Relaxed structures: I4/mmm VNi3(101) on F-43m AlAs(110)

8 cells of VNi3(101) on 5 of AlAs(110), with [1-5-1] along [1-11]; the film is strained by +2.8% and +0.2% in the plane and −1.3% along its normal. The learned potential PET-MAD placed the film on the substrate, for up to three pairs of terminations. DFT then relaxed up to 6 Å on each side of the interface, with the rest of the substrate held and the rest of the film rigid, and the same atoms of each slab alone.

The interface (45 Al, 45 As, 96 Ni and 32 V atoms), relaxed in r2SCAN+rVV10:
218
Lattice="-8.0146 5.6672 0 -4.0073 -11.3344 0 0 0 43.2" pbc="T T F"
As -6.015 -7.254 7.077
As -10.022 -1.587 7.077
As -6.015 -1.587 7.077
As -2.008 -1.587 7.077
As -6.015 4.08 7.077
Al -8.018 -6.096 7.756
Al -4.011 -6.096 7.756
Al -8.018 -0.429 7.756
Al -4.011 -0.429 7.756
Al -8.018 5.238 7.756
Al -6.01 -8.486 9.199
Al -10.018 -2.819 9.199
Al -6.01 -2.819 9.199
Al -2.003 -2.819 9.199
Al -6.01 2.849 9.199
As -4.008 -9.909 9.312
As -8.015 -4.242 9.312
As -4.008 -4.242 9.312
As -8.015 1.426 9.312
As -4.008 1.426 9.312
As -6.01 -7.112 11.275
Al -8.013 -5.682 11.315
Al -4.006 -5.682 11.315
As -10.017 -1.445 11.275
As -6.01 -1.445 11.275
As -2.003 -1.445 11.275
Al -8.013 -0.015 11.315
Al -4.006 -0.015 11.315
As -6.01 4.222 11.275
Al -8.013 5.652 11.315
As -4.007 -9.918 13.298
Al -6.011 -8.501 13.298
As -8.015 -4.25 13.298
As -4.007 -4.25 13.298
Al -10.018 -2.834 13.298
Al -6.011 -2.834 13.298
Al -2.004 -2.834 13.298
As -8.015 1.417 13.298
As -4.007 1.417 13.298
Al -6.011 2.834 13.298
As -6.011 -7.084 15.302
Al -8.015 -5.667 15.302
Al -4.007 -5.667 15.302
As -10.018 -1.417 15.302
As -6.011 -1.417 15.302
As -2.004 -1.417 15.302
Al -8.015 0 15.302
Al -4.007 0 15.302
Al 0 0 15.302
As -6.011 4.25 15.302
As -4.007 -9.918 17.305
Al -6.011 -8.501 17.305
As -8.015 -4.25 17.305
As -4.007 -4.25 17.305
Al -10.018 -2.834 17.305
Al -6.011 -2.834 17.305
Al -2.004 -2.834 17.305
As -8.015 1.417 17.305
As -4.007 1.417 17.305
Al -6.011 2.834 17.305
As -6.027 -7.097 19.322
Al -8.045 -5.689 19.323
Al -4.023 -5.672 19.301
As -10.019 -1.366 19.283
As -6.03 -1.415 19.27
As -1.995 -1.385 19.266
Al -7.997 0.038 19.32
Al -4.018 -0.031 19.265
As -6.008 4.219 19.328
Al -8.001 5.645 19.33
Al -10.084 -2.917 21.146
Al -5.969 -8.643 21.23
As -4.008 -4.186 21.242
Al -6.127 -2.922 21.179
As -8.106 -4.318 21.341
Al -1.99 -2.747 21.279
As -3.982 1.292 21.303
As -7.965 1.517 21.299
As -3.998 -10.062 21.427
Al -5.881 2.833 21.356
As -6.377 -1.548 23.152
As -5.803 -7.38 23.328
Al -4.368 -0.17 23.273
As -9.375 -7.133 23.4
Al -3.166 -5.016 23.368
As -10.118 -1.791 23.364
Al -8.421 0.252 23.353
As -2.357 -1.702 23.527
Al -8.69 -4.488 23.837
Al -4.327 -9.47 23.943
V -7.424 -6.519 24.944
V -10.95 -5.966 24.857
V -4.869 -2.704 24.858
V -8.136 -1.997 24.912
V -4.009 -6.953 24.967
V -1.591 -3.624 24.994
V -2.519 0.568 25.021
V -5.936 1.352 25.024
Ni -10.392 -3.356 25.284
Ni -6.948 -4.094 25.541
Ni -1.034 -1.252 25.537
Ni -5.996 -8.409 25.576
Ni -3.582 -4.719 25.662
Ni -7.974 0.273 25.665
Ni -5.488 3.611 25.675
Ni -4.527 -0.485 25.758
Ni -4.468 -10.271 26.257
Ni -9.1 -5.286 26.264
Ni -10.041 -1.068 26.298
Ni -7.603 2.545 26.335
Ni -5.588 -5.998 26.425
Ni -4.021 1.795 26.4
Ni -3.1 -2.421 26.479
Ni -6.503 -1.746 26.458
Ni -4.074 -7.976 27.11
Ni -8.619 -2.989 27.098
Ni -7.112 4.809 27.114
Ni -7.605 -7.254 27.157
Ni -1.638 -4.403 27.182
Ni -5.142 -3.677 27.153
Ni -2.56 -0.127 27.186
Ni -6.122 0.604 27.206
V -6.122 -9.179 27.928
V -3.656 -5.667 27.945
V -7.2 -4.912 27.91
V -10.658 -4.196 27.879
V -1.135 -2.098 27.929
V -8.198 -0.689 27.948
V -4.66 -1.384 28.005
V -5.688 2.862 27.967
Ni -5.716 -6.891 28.702
Ni -9.232 -6.157 28.668
Ni -3.228 -3.352 28.723
Ni -6.745 -2.633 28.716
Ni -10.223 -1.915 28.676
Ni -0.681 0.22 28.681
Ni -4.21 0.918 28.72
Ni -7.749 1.629 28.703
Ni -4.257 -8.81 29.447
Ni -5.285 -4.566 29.44
Ni -8.794 -3.848 29.437
Ni -7.78 -8.1 29.453
Ni -2.752 -1.022 29.458
Ni -6.294 -0.309 29.468
Ni -9.789 0.39 29.472
Ni -7.277 3.949 29.451
Ni -3.826 -6.49 30.231
Ni -7.332 -5.782 30.231
Ni -10.839 -5.074 30.231
Ni -1.321 -2.948 30.231
Ni -4.828 -2.24 30.231
Ni -8.334 -1.531 30.231
Ni -2.323 1.302 30.231
Ni -5.83 2.01 30.231
V -5.883 -7.712 31.006
V -9.389 -7.004 31.006
V -3.378 -4.17 31.006
V -6.885 -3.462 31.006
V -10.391 -2.753 31.006
V -0.874 -0.628 31.006
V -4.38 0.08 31.006
V -7.886 0.789 31.006
Ni -4.439 -9.668 31.754
Ni -5.441 -5.418 31.754
Ni -8.947 -4.709 31.754
Ni -2.936 -1.876 31.754
Ni -6.442 -1.167 31.754
Ni -9.949 -0.459 31.754
Ni -3.938 2.375 31.754
Ni -7.444 3.083 31.754
Ni -3.992 -7.358 32.52
Ni -7.498 -6.649 32.52
Ni -11.005 -5.941 32.52
Ni -1.487 -3.816 32.52
Ni -4.994 -3.107 32.52
Ni -8.5 -2.399 32.52
Ni -2.489 0.435 32.52
Ni -5.996 1.143 32.52
Ni -6.048 -8.571 33.254
Ni -3.543 -5.029 33.254
Ni -7.049 -4.32 33.254
Ni -10.556 -3.612 33.254
Ni -1.038 -1.487 33.254
Ni -4.545 -0.778 33.254
Ni -8.051 -0.07 33.254
Ni -5.547 3.472 33.254
V -4.597 -10.512 34.095
V -5.599 -6.261 34.095
V -9.106 -5.553 34.095
V -3.095 -2.719 34.095
V -6.601 -2.011 34.095
V -10.107 -1.303 34.095
V -4.096 1.531 34.095
V -7.603 2.239 34.095
Ni -4.162 -8.238 34.806
Ni -7.668 -7.53 34.806
Ni -5.163 -3.988 34.806
Ni -8.67 -3.279 34.806
Ni -2.659 -0.446 34.806
Ni -6.165 0.263 34.806
Ni -9.672 0.971 34.806
Ni -7.167 4.513 34.806
Ni -6.212 -9.447 35.559
Ni -3.708 -5.905 35.559
Ni -7.214 -5.197 35.559
Ni -10.72 -4.488 35.559
Ni -1.203 -2.363 35.559
Ni -4.71 -1.655 35.559
Ni -8.216 -0.946 35.559
Ni -5.711 2.596 35.559
Ni -5.762 -7.101 36.162
Ni -9.269 -6.392 36.162
Ni -3.258 -3.559 36.162
Ni -6.764 -2.85 36.162
Ni -10.27 -2.142 36.162
Ni -0.753 -0.017 36.162
Ni -4.26 0.692 36.162
Ni -7.766 1.4 36.162

The strained slab of I4/mmm VNi3(101) alone (96 Ni and 32 V atoms), relaxed in r2SCAN+rVV10:
128
Lattice="-8.0146 5.6672 0 -4.0073 -11.3344 0 0 0 25.6" pbc="T T F"
V -3.966 -7.226 7.233
V -7.473 -6.518 7.233
V -10.979 -5.811 7.233
V -1.462 -3.686 7.233
V -4.968 -2.975 7.233
V -8.475 -2.269 7.233
V -2.464 0.566 7.233
V -5.97 1.274 7.233
Ni -6.007 -8.34 7.796
Ni -3.503 -4.798 7.796
Ni -7.009 -4.09 7.796
Ni -10.516 -3.381 7.796
Ni -0.998 -1.256 7.796
Ni -4.505 -0.548 7.796
Ni -8.011 0.161 7.796
Ni -5.506 3.703 7.796
Ni -4.555 -10.259 8.514
Ni -5.557 -6.009 8.515
Ni -9.063 -5.3 8.514
Ni -3.052 -2.467 8.514
Ni -6.559 -1.758 8.514
Ni -10.065 -1.05 8.514
Ni -4.054 1.784 8.514
Ni -7.561 2.493 8.514
Ni -4.114 -7.977 9.356
Ni -7.62 -7.268 9.356
Ni -1.609 -4.435 9.356
Ni -5.115 -3.726 9.355
Ni -8.622 -3.018 9.356
Ni -2.611 -0.184 9.356
Ni -6.117 0.524 9.356
Ni -7.119 4.774 9.356
V -6.175 -9.215 10.13
V -3.67 -5.673 10.13
V -7.177 -4.964 10.13
V -10.683 -4.256 10.13
V -1.166 -2.131 10.13
V -4.672 -1.422 10.13
V -8.179 -0.714 10.13
V -5.674 2.828 10.13
Ni -5.73 -6.912 10.887
Ni -9.236 -6.204 10.886
Ni -3.225 -3.37 10.886
Ni -6.732 -2.662 10.886
Ni -10.238 -1.953 10.886
Ni -0.721 0.172 10.886
Ni -4.227 0.88 10.886
Ni -7.733 1.589 10.886
Ni -4.282 -8.847 11.644
Ni -7.788 -8.139 11.644
Ni -5.284 -4.597 11.644
Ni -8.79 -3.889 11.644
Ni -2.779 -1.055 11.644
Ni -6.285 -0.346 11.644
Ni -9.792 0.362 11.644
Ni -7.287 3.904 11.644
Ni -3.833 -6.527 12.417
Ni -7.339 -5.819 12.417
Ni -10.846 -5.111 12.417
Ni -1.329 -2.985 12.417
Ni -4.835 -2.277 12.417
Ni -8.341 -1.569 12.417
Ni -2.33 1.265 12.417
Ni -5.837 1.974 12.417
V -5.89 -7.749 13.193
V -9.396 -7.041 13.193
V -3.385 -4.207 13.193
V -6.891 -3.499 13.193
V -10.398 -2.79 13.193
V -0.881 -0.665 13.193
V -4.387 0.043 13.193
V -7.893 0.752 13.193
Ni -4.446 -9.705 13.941
Ni -5.448 -5.455 13.941
Ni -8.954 -4.746 13.941
Ni -2.943 -1.913 13.941
Ni -6.449 -1.204 13.941
Ni -9.956 -0.496 13.941
Ni -3.945 2.338 13.941
Ni -7.451 3.046 13.941
Ni -3.999 -7.395 14.707
Ni -7.505 -6.686 14.707
Ni -11.012 -5.978 14.707
Ni -1.494 -3.853 14.707
Ni -5.001 -3.144 14.707
Ni -8.507 -2.436 14.707
Ni -2.496 0.398 14.707
Ni -6.003 1.106 14.707
Ni -6.055 -8.608 15.441
Ni -3.55 -5.066 15.441
Ni -7.056 -4.357 15.441
Ni -10.563 -3.649 15.441
Ni -1.046 -1.524 15.441
Ni -4.552 -0.815 15.441
Ni -8.058 -0.107 15.441
Ni -5.554 3.435 15.441
V -4.604 -10.549 16.282
V -5.606 -6.298 16.282
V -9.113 -5.59 16.282
V -3.102 -2.756 16.282
V -6.608 -2.048 16.282
V -10.114 -1.339 16.282
V -4.103 1.494 16.282
V -7.61 2.202 16.282
Ni -4.169 -8.275 16.993
Ni -7.675 -7.567 16.993
Ni -5.17 -4.025 16.993
Ni -8.677 -3.316 16.993
Ni -2.666 -0.483 16.993
Ni -6.172 0.226 16.993
Ni -9.679 0.934 16.993
Ni -7.174 4.476 16.993
Ni -6.219 -9.484 17.745
Ni -3.715 -5.942 17.745
Ni -7.221 -5.234 17.745
Ni -10.727 -4.525 17.745
Ni -1.21 -2.4 17.745
Ni -4.716 -1.692 17.745
Ni -8.223 -0.983 17.745
Ni -5.718 2.559 17.745
Ni -5.769 -7.138 18.349
Ni -9.276 -6.429 18.349
Ni -3.265 -3.596 18.349
Ni -6.771 -2.887 18.349
Ni -10.277 -2.179 18.349
Ni -0.76 -0.054 18.349
Ni -4.267 0.655 18.349
Ni -7.773 1.363 18.349
